Relaxed surfaces of RhLi2 (Fm-3m)

Miller indices refer to the conventional cell with roughly a = 5.8 Å. A slab's termination, or an adsorbate's site, needn't be the most stable one. Unless it was free, the lattice is the bulk crystal's, which may come from another functional.

A (100) slab (20 Li and 10 Rh atoms), relaxed in r2SCAN with the first 14 atoms held:
30
Lattice="5.7405 0 0 0 5.7405 0 0 0 28.6913" pbc="T T F"
Rh 2.87 0 11.475
Rh 0 2.87 11.475
Li 1.435 1.435 12.911
Li 4.305 1.435 12.911
Li 1.435 4.305 12.911
Li 4.305 4.305 12.911
Rh 0 0 14.346
Rh 2.87 2.87 14.346
Li 1.435 1.435 15.781
Li 4.305 1.435 15.781
Li 1.435 4.305 15.781
Li 4.305 4.305 15.781
Rh 2.87 0 17.216
Rh 0 2.87 17.216
Li 1.435 1.435 7.782
Li 1.435 4.305 7.782
Rh 3.245 0 8.839
Rh 5.366 2.87 8.839
Li 1.435 1.435 10.16
Li 1.435 4.305 10.16
Li 4.305 1.435 10.34
Li 4.305 4.305 10.34
Li 4.305 1.435 18.351
Li 4.305 4.305 18.351
Li 1.435 1.435 18.532
Li 1.435 4.305 18.532
Rh 3.245 0 19.852
Rh 5.366 2.87 19.852
Li 1.435 1.435 20.909
Li 1.435 4.305 20.909

A (100) slab (10 Li and 5 Rh atoms), relaxed in r2SCAN with the first 6 atoms held:
15
Lattice="4.0592 0 0 0 4.0592 0 0 0 27.2562" pbc="T T F"
Li 2.03 0 11.475
Li 0 2.03 11.475
Rh 0 0 12.911
Li 2.03 0 14.346
Li 0 2.03 14.346
Rh 2.03 2.03 15.781
Li 2.03 0 8.344
Li 0 2.03 8.344
Rh 2.03 2.03 9.793
Rh 0 0 10.039
Li 2.03 0 17.307
Li 0 2.03 17.307
Rh 0 0 18.789
Li 2.03 0 20.137
Li 0 2.03 20.137
